Relaxed surfaces of YPd2In (P63/mmc)

Miller indices refer to the conventional cell with roughly a = 4.6 Å, c = 9.1 Å. A slab's termination, or an adsorbate's site, needn't be the most stable one. Unless it was free, the lattice is the bulk crystal's, which may come from another functional.

A (0001) slab (4 In, 8 Pd and 4 Y atoms), relaxed in r2SCAN with the first 8 atoms held:
16
Lattice="4.5745 0 0 -2.2872 3.9616 0 0 0 31.6618" pbc="T T F"
Pd 2.287 1.321 12.107
In 0 0 12.87
Pd 0 2.641 13.633
Y 2.287 1.321 15.098
Pd 0 2.641 16.564
In 0 0 17.327
Pd 2.287 1.321 18.089
Y 0 2.641 19.555
Pd 0 2.641 7.912
In 0 0 8.299
Pd 2.287 1.321 9.148
Y 0 2.641 10.652
Pd 2.287 1.321 21.016
In 0 0 21.778
Pd 0 2.641 22.656
Y 2.287 1.321 23.814

A (10-12) slab (16 In, 32 Pd and 16 Y atoms), relaxed in r2SCAN:
64
Lattice="4.5745 0 0 0 23.8522 0 0 0 27.1705" pbc="T T F"
Pd 0 1.044 7.817
Pd 2.287 2.996 7.955
Pd 2.287 8.049 8.841
Y 0 21.933 8.827
Y 0 9.93 8.891
Pd 2.287 19.969 8.869
In 0 6.563 8.956
In 0 18.529 8.989
In 2.287 0.622 9.098
In 2.287 12.886 9.23
Pd 2.287 5.227 9.614
Y 0 3.184 9.674
Y 0 15.187 9.716
Pd 2.287 17.158 9.651
Pd 2.287 10.383 10.548
Pd 0 12.306 10.549
Pd 2.287 22.206 10.617
Pd 0 0.337 10.668
Pd 0 5.499 11.583
Y 2.287 7.497 11.572
Pd 0 17.396 11.593
Y 2.287 19.37 11.605
In 2.287 4.069 12.092
In 0 10.056 12.139
In 2.287 15.947 12.081
In 0 21.934 12.189
Y 2.287 0.604 12.615
Pd 0 2.571 12.601
Y 2.287 12.55 12.618
Pd 0 14.484 12.575
Pd 0 7.683 13.529
Pd 2.287 9.716 13.598
Pd 0 19.565 13.573
Pd 2.287 21.598 13.642
Pd 2.287 2.857 14.569
Y 0 4.825 14.555
Pd 2.287 14.796 14.595
Y 0 16.73 14.552
In 2.287 7.347 14.981
In 2.287 19.225 15.031
In 0 1.359 15.079
In 0 13.334 15.09
Y 0 9.911 15.566
Pd 2.287 11.885 15.578
Y 0 21.784 15.598
Pd 2.287 23.781 15.588
Pd 2.287 5.092 16.503
Pd 0 7.074 16.553
Pd 2.287 16.975 16.622
Pd 0 18.898 16.622
Y 2.287 2.245 17.496
Pd 0 12.122 17.519
Y 2.287 14.093 17.455
Pd 0 0.201 17.556
In 0 16.394 17.94
In 0 4.807 18.072
In 2.287 10.751 18.181
In 2.287 22.718 18.215
Y 2.287 7.348 18.344
Pd 0 9.312 18.301
Y 2.287 19.351 18.279
Pd 0 21.232 18.329
Pd 0 2.432 19.216
Pd 2.287 4.384 19.353

A (10-13) slab (20 In, 40 Pd and 20 Y atoms), relaxed in r2SCAN:
80
Lattice="4.5745 0 0 0 29.7122 0 0 0 27.1849" pbc="T T F"
In 0 2.887 7.818
Y 2.287 5.096 8.747
In 2.287 8.515 8.666
Pd 2.287 15.133 8.747
In 0 23.294 8.69
Pd 0 0.301 8.777
Pd 0 9.95 8.793
Pd 2.287 24.745 8.846
Y 0 19.904 8.882
Pd 2.287 2.1 9.016
Pd 0 7.024 9.048
Y 2.287 11.883 9.128
Pd 2.287 21.81 9.086
Pd 0 16.981 9.181
Y 0 26.66 9.185
In 0 14.346 9.879
In 2.287 29.183 9.903
Pd 0 11.81 10.924
Pd 2.287 6.874 11.003
Y 2.287 16.801 10.987
Pd 2.287 26.651 10.973
Y 0 1.89 11.063
Pd 0 21.738 11.068
In 0 5.372 11.229
In 2.287 20.267 11.335
Pd 2.287 3.833 11.375
Y 0 8.827 11.358
Pd 2.287 13.755 11.357
Pd 0 18.72 11.443
Y 2.287 23.685 11.422
Pd 0 28.592 11.372
In 2.287 11.242 12.435
In 0 26.1 12.495
Pd 2.287 8.635 13.349
Y 0 13.598 13.321
Pd 0 3.713 13.419
Pd 0 23.495 13.416
Y 2.287 28.458 13.38
Pd 2.287 18.55 13.455
In 2.287 2.179 13.592
In 0 17.035 13.592
Pd 2.287 15.52 13.73
Pd 0 0.645 13.766
Y 2.287 5.612 13.805
Pd 0 10.575 13.769
Pd 2.287 25.435 13.836
Y 0 20.472 13.864
In 0 7.97 14.69
In 2.287 22.828 14.75
Pd 0 15.35 15.742
Pd 2.287 0.524 15.81
Pd 0 5.478 15.813
Y 2.287 10.385 15.763
In 2.287 13.803 15.85
Pd 2.287 20.316 15.828
Y 0 25.243 15.826
In 0 28.698 15.956
Y 0 2.467 16.122
Pd 0 12.332 16.116
Pd 2.287 7.419 16.212
Y 2.287 17.269 16.198
Pd 2.287 27.196 16.182
Pd 0 22.26 16.261
In 2.287 4.887 17.282
In 0 19.724 17.306
Y 0 7.41 18
Pd 0 17.089 18.004
Pd 2.287 12.26 18.099
Y 2.287 22.187 18.057
Pd 0 27.046 18.137
Pd 2.287 2.258 18.169
Pd 2.287 9.325 18.339
Y 0 14.166 18.302
Pd 0 4.057 18.408
Pd 2.287 18.937 18.438
Pd 0 24.12 18.392
Y 2.287 28.974 18.438
In 0 10.776 18.495
In 2.287 25.555 18.519
In 0 1.47 19.367

A (11-20) slab (10 In, 20 Pd and 10 Y atoms), relaxed in r2SCAN:
40
Lattice="7.9233 0 0 0 8.9137 0 0 0 24.449" pbc="T T F"
In 0 0 7.594
In 0 4.457 7.594
Pd 5.305 0.79 7.774
Y 2.694 2.228 7.818
Pd 5.305 3.667 7.774
Pd 2.618 5.246 7.774
Y 5.229 6.685 7.818
Pd 2.618 8.124 7.774
Pd 1.304 0.781 9.932
Y 6.603 2.228 9.941
Pd 1.304 3.676 9.932
Pd 6.62 5.238 9.932
Y 1.32 6.685 9.941
Pd 6.62 8.133 9.932
In 3.962 0 9.966
In 3.962 4.457 9.966
In 0 0 12.224
Pd 5.292 0.765 12.224
Y 2.645 2.228 12.224
Pd 5.292 3.692 12.224
In 0 4.457 12.224
Pd 2.631 5.222 12.224
Y 5.278 6.685 12.224
Pd 2.631 8.149 12.224
In 3.962 0 14.483
Pd 1.304 0.781 14.517
Y 6.603 2.228 14.508
Pd 1.304 3.676 14.517
In 3.962 4.457 14.483
Pd 6.62 5.238 14.517
Y 1.32 6.685 14.508
Pd 6.62 8.133 14.517
Y 2.694 2.228 16.631
Y 5.229 6.685 16.631
Pd 5.305 0.79 16.675
Pd 5.305 3.667 16.675
Pd 2.618 5.246 16.675
Pd 2.618 8.124 16.675
In 0 0 16.855
In 0 4.457 16.855

A (10-16) slab (16 In, 32 Pd and 16 Y atoms), relaxed in r2SCAN with the first 29 atoms held:
64
Lattice="4.5745 0 0 0 25.3861 0 0 0 27.8004" pbc="T T F"
Y 0 6.385 11.804
Pd 0 14.854 11.823
Pd 0 23.302 11.786
In 0 12.113 12.036
In 2.287 24.807 12.036
Pd 0 9.373 12.249
Pd 0 0.925 12.287
Y 0 17.842 12.268
Y 2.287 2.676 13.195
Pd 2.287 11.145 13.214
Pd 2.287 19.593 13.177
In 2.287 8.404 13.427
In 0 21.097 13.427
Pd 2.287 5.663 13.64
Y 2.287 14.132 13.659
Pd 2.287 22.601 13.678
Pd 0 7.436 14.605
Pd 0 15.883 14.568
Y 0 24.353 14.586
In 0 4.695 14.818
In 2.287 17.388 14.818
Pd 0 1.954 15.031
Y 0 10.423 15.05
Pd 0 18.892 15.069
Pd 2.287 3.726 15.996
Pd 2.287 12.174 15.959
Y 2.287 20.643 15.977
In 2.287 0.985 16.209
In 0 13.678 16.209
Pd 2.287 0.565 7.892
In 2.287 23.278 7.921
Y 2.287 3.584 8.312
Pd 2.287 20.637 8.344
Pd 0 5.313 9.025
Pd 0 22.275 9.04
In 2.287 6.863 9.083
In 0 19.466 9.103
Y 0 25.294 9.473
Pd 0 8.193 9.664
Pd 0 16.864 9.704
Pd 2.287 1.656 10.425
Pd 2.287 18.55 10.383
Y 2.287 9.962 10.516
In 2.287 15.777 10.56
In 0 3.162 10.717
Pd 2.287 4.666 10.907
Y 2.287 21.551 10.92
Pd 2.287 13.104 11.036
Y 2.287 6.684 16.447
Pd 2.287 23.632 16.471
Pd 2.287 15.237 16.569
Y 0 16.936 17.222
Pd 0 25.34 17.211
Pd 0 8.419 17.323
In 2.287 9.938 17.575
Pd 0 19.987 17.584
In 0 22.654 17.596
Y 0 3.107 17.726
Pd 0 11.5 17.944
Pd 2.287 4.866 18.591
Y 2.287 13.15 18.565
In 0 6.182 19.163
Pd 2.287 7.735 19.216
Y 0 9.405 19.887

A (10-10) slab (12 In, 24 Pd and 12 Y atoms), relaxed in r2SCAN:
48
Lattice="8.9137 0 0 0 9.149 0 0 0 27.1849" pbc="T T F"
In 4.888 0.006 7.686
In 8.482 0.006 7.686
Y 2.228 2.281 9.11
Pd 5.263 2.262 9.082
Pd 8.108 2.262 9.082
Y 2.228 6.874 9.11
Pd 5.265 6.89 9.072
Pd 8.106 6.89 9.072
Pd 0.764 4.572 10.237
Pd 3.693 4.572 10.237
Pd 0.801 0.006 10.267
Pd 3.656 0.006 10.267
Y 6.685 4.576 10.272
Y 6.685 9.144 10.407
In 4.466 2.297 11.63
In 8.904 2.297 11.63
In 0.019 6.853 11.61
In 4.438 6.853 11.61
Y 2.228 0.009 12.942
Y 2.228 4.565 12.89
Pd 5.237 4.574 12.94
Pd 8.133 4.574 12.94
Pd 5.22 0.001 12.962
Pd 8.15 0.001 12.962
Pd 0.781 2.287 14.244
Pd 3.676 2.287 14.244
Pd 0.763 6.861 14.223
Pd 3.693 6.861 14.223
Y 6.685 6.853 14.243
Y 6.685 2.296 14.294
In 4.475 0.009 15.575
In 8.895 0.009 15.575
In 0.009 4.565 15.555
In 4.448 4.565 15.555
Y 2.228 6.867 16.778
Y 2.228 2.285 16.913
Pd 5.221 2.29 16.948
Pd 8.15 2.29 16.948
Pd 5.258 6.855 16.918
Pd 8.113 6.855 16.918
Pd 0.806 4.6 18.103
Pd 3.651 4.6 18.103
Y 6.685 4.581 18.074
Pd 0.808 9.12 18.112
Pd 3.649 9.12 18.112
Y 6.685 9.137 18.075
In 0.431 6.855 19.499
In 4.025 6.855 19.499

A (10-11) slab (12 In, 24 Pd and 12 Y atoms), relaxed in r2SCAN:
48
Lattice="4.5745 0 0 0 19.5088 0 0 0 26.1605" pbc="T T F"
In 0 4.348 7.805
Y 2.287 1.406 8.25
Y 0 11.122 8.393
Pd 0 19.115 8.743
Pd 2.287 9.36 8.765
Pd 2.287 4.165 9.171
In 0 7.927 9.274
Pd 0 13.962 9.329
In 2.287 17.744 9.311
Pd 0 2.293 9.729
Pd 2.287 12.064 9.793
Pd 2.287 6.851 10.324
Pd 0 16.643 10.339
Y 0 5.035 11.046
Y 2.287 14.789 10.976
In 2.287 2.531 11.318
In 0 12.32 11.397
Y 2.287 9.618 11.546
Y 0 19.368 11.52
Pd 0 7.759 12.119
Pd 2.287 17.513 12.148
Pd 0 2.652 12.82
Pd 2.287 12.385 12.856
In 2.287 6.536 13.08
In 0 16.291 13.08
Pd 2.287 0.688 13.305
Pd 0 10.421 13.34
Pd 0 5.314 14.042
Pd 2.287 15.069 14.013
Y 2.287 3.455 14.615
Y 0 13.214 14.641
In 0 0.753 14.764
In 2.287 10.542 14.842
Y 0 8.038 15.115
Y 2.287 17.793 15.185
Pd 2.287 6.222 15.836
Pd 0 15.939 15.821
Pd 2.287 1.009 16.368
Pd 0 10.78 16.432
In 2.287 14.838 16.85
Pd 0 18.62 16.832
In 0 5.146 16.886
Pd 2.287 8.908 16.99
Pd 2.287 3.713 17.396
Pd 0 13.467 17.417
Y 0 1.951 17.768
Y 2.287 11.666 17.911
In 0 8.725 18.356

A (20-23) slab (14 In, 28 Pd and 14 Y atoms), relaxed in r2SCAN with the first 17 atoms held:
56
Lattice="4.5745 0 0 2.2872 21.4258 0 0 0 27.1117" pbc="T T F"
In 2.287 17.031 11.908
Pd 4.574 1.413 12.606
Y 2.287 8.538 12.594
Pd 4.574 15.664 12.583
In 4.574 11.125 12.732
Pd 4.574 6.586 12.88
Y 2.287 13.712 12.869
Pd 4.574 20.837 12.858
In 2.287 5.219 13.556
Pd 4.574 3.852 14.231
Y 4.574 18.152 14.243
Pd 2.287 11.027 14.254
In 2.287 20.739 14.38
Y 2.287 1.9 14.517
Pd 4.574 9.025 14.506
Pd 2.287 16.201 14.528
In 4.574 14.833 15.204
Y 2.287 0.948 8.007
Pd 2.287 20.553 8.146
In 4.574 19.114 8.48
Pd 2.287 17.866 9.321
Pd 2.287 3.57 9.452
Y 4.574 10.597 9.542
In 2.287 13.518 9.477
Pd 4.574 1.624 9.552
Y 4.574 15.922 9.675
Pd 2.287 8.723 9.79
In 4.574 7.299 10.105
Pd 2.287 6.038 10.932
Pd 4.574 13.178 10.878
Y 2.287 20.335 10.939
In 2.287 1.554 11.164
Y 4.574 4.103 11.208
Pd 2.287 11.251 11.155
Pd 4.574 18.387 11.217
Y 4.574 6.338 15.831
Pd 2.287 13.472 15.899
Pd 4.574 20.665 15.935
In 2.287 8.895 15.982
Pd 2.287 4.423 16.197
Y 4.574 11.526 16.16
Pd 2.287 18.689 16.159
In 4.574 3.146 17.005
Pd 2.287 1.701 17.331
Y 2.287 16.002 17.507
Pd 4.574 8.823 17.576
In 4.574 18.625 17.746
Y 2.287 21.197 17.676
Pd 2.287 6.885 17.809
Pd 4.574 13.999 17.822
In 2.287 12.758 18.646
Pd 4.574 11.306 18.952
In 4.574 6.497 19.136
Pd 2.287 18.377 19.063
Y 2.287 9.451 19.183
Pd 4.574 16.423 19.192

A (21-30) slab (14 In, 28 Pd and 14 Y atoms), relaxed in r2SCAN with the first 19 atoms held:
56
Lattice="8.9137 0 0 0 12.103 0 0 0 25.2824" pbc="T T F"
Y 2.228 6.051 11.144
Pd 5.22 6.051 11.144
Pd 8.151 6.051 11.144
Pd 0.763 3.458 11.643
Pd 3.694 3.458 11.643
Y 6.685 3.458 11.643
In 0 0.864 12.142
In 4.457 0.864 12.142
Y 2.228 10.374 12.641
Pd 5.22 10.374 12.641
Pd 8.151 10.374 12.641
Pd 0.763 7.78 13.14
Pd 3.694 7.78 13.14
Y 6.685 7.78 13.14
In 0 5.187 13.639
In 4.457 5.187 13.639
Y 2.228 2.593 14.139
Pd 5.22 2.593 14.139
Pd 8.151 2.593 14.139
In 4.897 0.018 7.69
In 8.474 0.018 7.69
Y 2.228 9.537 8.294
Pd 5.273 9.523 8.289
Pd 8.097 9.523 8.289
Pd 0.808 6.933 8.756
Pd 3.649 6.933 8.756
Y 6.685 6.985 8.821
In 0.067 4.33 9.084
In 4.39 4.33 9.084
Y 2.228 1.713 9.733
Pd 5.2 1.778 9.674
Pd 8.17 1.778 9.674
Pd 0.792 11.272 10.106
Pd 3.665 11.272 10.106
Y 6.685 11.193 10.27
In 0.057 8.653 10.667
In 4.4 8.653 10.667
Pd 0.784 0.006 14.622
Pd 3.673 0.006 14.622
Y 6.685 0.037 14.633
In 4.464 9.502 15.107
In 8.906 9.502 15.107
Y 2.228 6.887 15.629
Pd 5.232 6.891 15.663
Pd 8.139 6.891 15.663
Y 6.685 4.357 15.997
Pd 0.782 4.281 16.057
Pd 3.675 4.281 16.057
In 0.062 1.73 16.685
In 4.394 1.73 16.685
Y 2.228 11.137 16.979
Pd 5.267 11.251 16.991
Pd 8.103 11.251 16.991
Y 6.685 8.693 17.375
Pd 0.829 8.641 17.465
Pd 3.628 8.641 17.465

A (11-21) slab (20 In, 40 Pd and 20 Y atoms), relaxed in r2SCAN:
80
Lattice="10.019 0 0 3.7531 14.5551 0 0 0 26.3774" pbc="T T F"
In 4.241 1.855 7.736
Pd 2.635 7.001 8.11
Pd 9.513 14.225 8.1
Y 4.783 5.133 8.467
Y 11.704 12.347 8.54
Pd 8.253 0.698 8.726
In 7.865 3.41 8.699
Pd 5.146 8.023 8.731
In 4.86 10.728 8.729
Pd 7.53 6.106 9.058
Pd 4.408 13.379 9.077
Y 0.91 1.78 9.404
Y 7.812 9.052 9.448
Pd 3.254 0.039 9.616
In 1.716 5.114 9.715
Pd 10.117 7.304 9.688
In 8.567 12.321 9.709
Pd 3.503 3.056 10.017
Pd 10.426 10.306 10.076
Y 2.779 8.42 10.45
Y 5.941 1.081 10.497
Pd 6.157 4.083 10.781
Pd 3.057 11.371 10.798
In 5.869 6.851 11.041
In 12.797 14.156 11.051
Pd 8.62 2.312 11.166
Pd 5.475 9.57 11.199
Y 8.855 5.277 11.492
Y 5.726 12.526 11.545
Pd 1.179 3.415 11.855
Pd 8.053 10.689 11.904
In 2.894 1.239 12.038
In 9.804 8.53 12.094
Pd 11.528 6.39 12.262
Pd 8.381 13.653 12.255
Y 3.836 4.536 12.608
Y 10.71 11.808 12.605
Pd 7.241 0.248 12.992
Pd 4.096 7.528 12.995
In 6.903 2.971 13.174
In 3.736 10.235 13.203
Pd 6.543 5.678 13.382
Pd 3.398 12.959 13.385
Y 9.949 1.399 13.772
Y 6.803 8.67 13.77
Pd 9.13 6.816 14.116
Pd 6.011 14.109 14.123
In 10.854 4.676 14.284
In 7.745 11.968 14.339
Pd 2.586 2.517 14.473
Pd 9.46 9.792 14.522
Y 4.913 0.68 14.833
Y 11.803 7.929 14.886
Pd 5.164 3.636 15.179
Pd 12.038 10.895 15.211
In 4.77 6.355 15.337
In 11.615 13.606 15.326
Pd 7.582 1.835 15.579
Pd 4.482 9.123 15.597
Y 7.861 4.787 15.927
Y 4.698 12.125 15.88
Pd 10.232 2.9 16.302
Pd 7.137 10.151 16.36
In 2.072 0.885 16.668
Pd 10.541 5.902 16.69
In 8.923 8.093 16.662
Pd 7.385 13.167 16.761
Y 2.827 4.154 16.93
Y 9.729 11.426 16.973
Pd 3.109 7.101 17.319
Pd 9.984 14.383 17.3
In 5.779 2.479 17.648
Pd 5.493 5.184 17.647
In 2.774 9.796 17.678
Pd 12.405 12.509 17.651
Y 8.954 0.859 17.837
Y 5.856 8.073 17.91
Pd 8.004 6.205 18.267
Pd 4.879 13.537 18.277
In 6.398 11.351 18.641

A (11-23) slab (24 In, 48 Pd and 24 Y atoms), relaxed in r2SCAN:
96
Lattice="7.9233 0 0 0 22.4978 0 0 0 26.199" pbc="T T F"
Pd 1.295 1.542 7.852
Y 5.17 5.139 7.989
Pd 1.419 9.026 7.979
In 3.904 2.107 8.067
In 0.009 13.551 8.226
Pd 2.727 6.49 8.649
Pd 6.508 2.668 8.665
Pd 6.581 17.764 8.725
Y 6.781 10.003 8.768
Pd 2.568 14.027 8.843
Y 2.594 21.481 8.795
In 0.026 6.947 8.85
In 3.98 18.407 8.973
Pd 1.267 11.419 9.443
Pd 5.2 0.149 9.52
Y 1.349 3.873 9.513
Pd 5.349 7.6 9.486
Y 5.249 15.154 9.541
Pd 1.381 18.905 9.588
In 3.941 11.959 9.771
In 7.857 0.692 9.942
Pd 6.646 5.028 10.349
Pd 6.546 12.558 10.306
Pd 2.694 16.359 10.324
Y 2.648 8.799 10.416
Y 6.612 20.055 10.419
Pd 2.604 1.327 10.453
In 0.05 16.824 10.764
In 3.946 5.663 10.915
Pd 5.287 10.004 11.204
Y 5.296 2.511 11.272
Pd 1.294 6.242 11.309
Y 1.359 13.741 11.315
Pd 5.293 17.523 11.291
Pd 1.301 21.223 11.314
In 0.029 10.625 11.748
In 3.964 21.835 11.775
Pd 6.585 14.881 12.126
Pd 2.636 3.63 12.218
Y 6.625 7.462 12.15
Pd 2.664 11.194 12.184
Y 2.632 18.701 12.192
Pd 6.612 22.432 12.229
In 3.943 15.552 12.6
In 0.015 4.269 12.674
Y 5.254 12.383 13.028
Pd 5.304 4.895 13.122
Pd 1.342 8.577 13.077
Pd 1.313 16.163 13.115
Pd 5.275 19.807 13.084
Y 1.293 1.089 13.171
In 3.977 9.203 13.525
In 7.905 20.419 13.599
Pd 6.626 2.279 14.015
Y 2.663 6.01 14.049
Pd 6.598 9.843 13.981
Pd 2.651 13.538 13.97
Y 6.593 17.269 14.007
Pd 2.624 21.09 14.073
In 0.002 14.135 14.424
In 3.99 2.848 14.451
Pd 5.256 7.23 14.89
Y 1.334 10.962 14.927
Pd 5.263 14.747 14.885
Pd 1.332 18.448 14.908
Y 5.321 22.229 14.884
Pd 1.325 3.468 14.995
In 7.907 7.81 15.284
In 4.011 19.146 15.435
Pd 6.565 12.146 15.746
Y 6.61 4.673 15.783
Y 2.65 15.915 15.78
Pd 2.584 0.914 15.893
Pd 2.685 8.444 15.85
Pd 6.656 19.611 15.875
In 3.896 12.78 16.257
In 7.903 1.513 16.428
Pd 5.343 17.065 16.611
Pd 1.387 5.872 16.713
Y 5.311 9.599 16.686
Pd 1.238 13.324 16.679
Y 1.288 20.817 16.658
Pd 5.229 2.053 16.756
In 0.018 17.563 17.226
In 3.987 6.526 17.349
Y 2.819 3.469 17.431
Y 6.555 14.489 17.405
Pd 6.529 21.944 17.356
Pd 6.689 6.983 17.55
Pd 2.546 10.804 17.534
Pd 2.619 18.206 17.474
In 3.971 22.419 17.973
In 7.866 11.365 18.132
Pd 5.381 4.447 18.22
Y 1.208 8.333 18.21
Pd 5.257 11.93 18.347

A (20-21) slab (12 In, 24 Pd and 12 Y atoms), relaxed in r2SCAN with the first 20 atoms held:
48
Lattice="4.5745 0 0 2.2872 18.2623 0 0 0 28.0298" pbc="T T F"
Pd 2.287 16.372 11.674
Pd 4.574 11.735 11.996
Y 4.574 1.029 12.323
In 2.287 7.842 12.484
Y 4.574 14.655 12.645
Pd 4.574 3.95 12.972
Pd 4.574 17.575 13.294
In 2.287 12.193 13.451
Pd 4.574 6.811 13.608
Pd 2.287 2.174 13.93
Y 4.574 9.731 14.257
In 2.287 16.543 14.418
Y 2.287 5.094 14.579
Pd 4.574 12.651 14.906
Pd 2.287 8.014 15.228
In 4.574 2.632 15.385
Pd 4.574 15.512 15.541
Pd 2.287 10.875 15.864
Y 2.287 0.17 16.19
In 4.574 6.983 16.351
In 4.574 4.728 7.758
In 4.569 8.44 8.602
Y 2.287 1.884 8.768
Pd 2.287 4.798 9.138
Pd 4.576 0.232 9.637
In 4.576 13.197 9.641
Pd 2.282 7.643 9.768
Pd 4.575 3.052 10.03
Y 2.287 10.568 10.458
In 4.575 17.247 10.457
Y 4.573 5.95 10.826
Pd 2.288 13.473 11.04
Pd 4.575 8.915 11.342
In 2.287 3.552 11.55
Y 2.288 13.809 16.503
Pd 2.288 3.09 16.877
In 4.575 11.231 17.247
Pd 2.288 16.722 17.161
Pd 2.287 5.908 17.495
Pd 4.576 1.28 17.653
Y 2.286 8.829 18.139
Y 4.576 4.279 18.222
In 4.575 15.85 18.373
Pd 2.288 11.768 18.763
Pd 4.574 7.222 18.98
Pd 2.288 14.608 19.188
Pd 4.573 9.992 19.574
Y 4.575 12.95 19.956
